Relaxed surfaces of Mg2Si (Pnma)

Miller indices refer to the conventional cell with roughly a = 7.0 Å, b = 4.2 Å, c = 8.0 Å. A slab's termination, or an adsorbate's site, needn't be the most stable one. Unless it was free, the lattice is the bulk crystal's, which may come from another functional.

A (100) slab with Cl added as an adsorbate (ClMg32Si16), relaxed in r2SCAN with the first 24 atoms held:
49
Lattice="-8.3988 0 0 -4.1994 -7.9877 0 0 0 27.862" pbc="T T F"
Mg -7.349 -2.545 6.405
Mg -3.15 -2.545 6.405
Mg -11.548 -7.48 6.634
Mg -7.349 -7.48 6.634
Si -5.249 -1.036 7.24
Si -1.05 -1.036 7.24
Si -7.349 -5.018 7.474
Si -3.15 -5.018 7.474
Mg -9.449 -3.57 8.247
Mg -5.249 -3.57 8.247
Mg -9.449 -6.64 8.874
Mg -5.249 -6.64 8.874
Mg -7.349 -1.388 9.48
Mg -3.15 -1.388 9.48
Mg -7.349 -4.512 10.166
Mg -3.15 -4.512 10.166
Si -11.548 -7.034 10.906
Si -7.349 -7.034 10.906
Si -9.449 -3.005 10.933
Si -5.249 -3.005 10.933
Mg -5.249 -0.487 11.716
Mg -1.05 -0.487 11.716
Mg -9.449 -5.321 12.464
Mg -5.249 -5.321 12.464
Mg -7.324 -2.672 12.924
Mg -3.174 -2.672 12.924
Mg -11.546 -7.513 13.675
Mg -7.352 -7.514 13.675
Si -7.342 -4.992 14.41
Si -3.157 -4.992 14.411
Si -5.25 -1.015 14.406
Si -1.05 -0.987 14.439
Mg -9.449 -3.506 15.209
Mg -5.249 -3.506 15.229
Mg -9.449 -6.735 15.956
Mg -5.25 -6.704 15.984
Mg -7.382 -1.385 16.522
Mg -3.117 -1.386 16.521
Mg -7.349 -4.483 17.124
Mg -3.15 -4.485 17.125
Si -5.249 -3.07 17.946
Si -9.449 -2.978 17.927
Si -11.496 -7.026 17.969
Si -7.402 -7.025 17.965
Mg -5.248 -0.582 18.743
Mg -9.448 -5.521 18.938
Mg -1.053 -0.52 19.014
Mg -5.252 -5.551 19.151
Cl -5.259 -7.095 21.015

A (100) slab with OH added as an adsorbate (HMg32OSi16), relaxed in r2SCAN with the first 24 atoms held:
50
Lattice="-8.3988 0 0 -4.1994 -7.9877 0 0 0 27.862" pbc="T T F"
Mg -7.349 -2.545 6.405
Mg -3.15 -2.545 6.405
Mg -11.548 -7.48 6.634
Mg -7.349 -7.48 6.634
Si -5.249 -1.036 7.24
Si -1.05 -1.036 7.24
Si -7.349 -5.018 7.474
Si -3.15 -5.018 7.474
Mg -9.449 -3.57 8.247
Mg -5.249 -3.57 8.247
Mg -9.449 -6.64 8.874
Mg -5.249 -6.64 8.874
Mg -7.349 -1.388 9.48
Mg -3.15 -1.388 9.48
Mg -7.349 -4.512 10.166
Mg -3.15 -4.512 10.166
Si -11.548 -7.034 10.906
Si -7.349 -7.034 10.906
Si -9.449 -3.005 10.933
Si -5.249 -3.005 10.933
Mg -5.249 -0.487 11.716
Mg -1.05 -0.487 11.716
Mg -9.449 -5.321 12.464
Mg -5.249 -5.321 12.464
Mg -7.381 -2.674 12.925
Mg -3.124 -2.673 12.925
Mg -11.548 -7.513 13.674
Mg -7.344 -7.515 13.676
Si -7.36 -4.993 14.416
Si -3.146 -4.99 14.412
Si -5.245 -0.986 14.44
Si -1.044 -1.021 14.402
Mg -9.45 -3.507 15.24
Mg -5.252 -3.504 15.212
Mg -5.243 -6.732 15.941
Mg -9.447 -6.698 15.978
Mg -7.309 -1.386 16.501
Mg -3.19 -1.387 16.522
Mg -7.349 -4.48 17.137
Mg -3.153 -4.478 17.124
Si -11.614 -7.026 17.931
Si -7.264 -7.023 17.935
Si -5.247 -2.961 17.941
Si -9.453 -3.091 17.972
Mg -1.041 -0.591 18.712
Mg -5.241 -5.522 18.916
Mg -5.285 -0.478 19.016
Mg -9.482 -5.606 19.152
O -9.432 -7.093 20.459
H -8.673 -7.125 21.049
